Relaxed crystal structures

Hf4AlC2 (Cmcm), relaxed in r2SCAN:
{"group": "Cmcm", "cell": {"a": 3.369, "b": 11.249, "c": 11.782}, "sites": [["Hf", "4a", 0, 0, 0], ["Hf", "4c", 0, 0.4181, 0.25], ["Hf", "8f", 0, 0.2607, 0.6057], ["Al", "4c", 0, 0.1095, 0.25], ["C", "8f", 0, 0.3641, 0.0595]]}

Hf4C3O (Cmmm), relaxed in r2SCAN:
{"group": "Cmmm", "cell": {"a": 6.551, "b": 9.218, "c": 3.261}, "sites": [["Hf", "4g", 0.2628, 0, 0], ["Hf", "4j", 0, 0.2538, 0.5], ["C", "2c", 0.5, 0, 0.5], ["C", "4e", 0.25, 0.25, 0], ["O", "2d", 0, 0, 0.5]]}
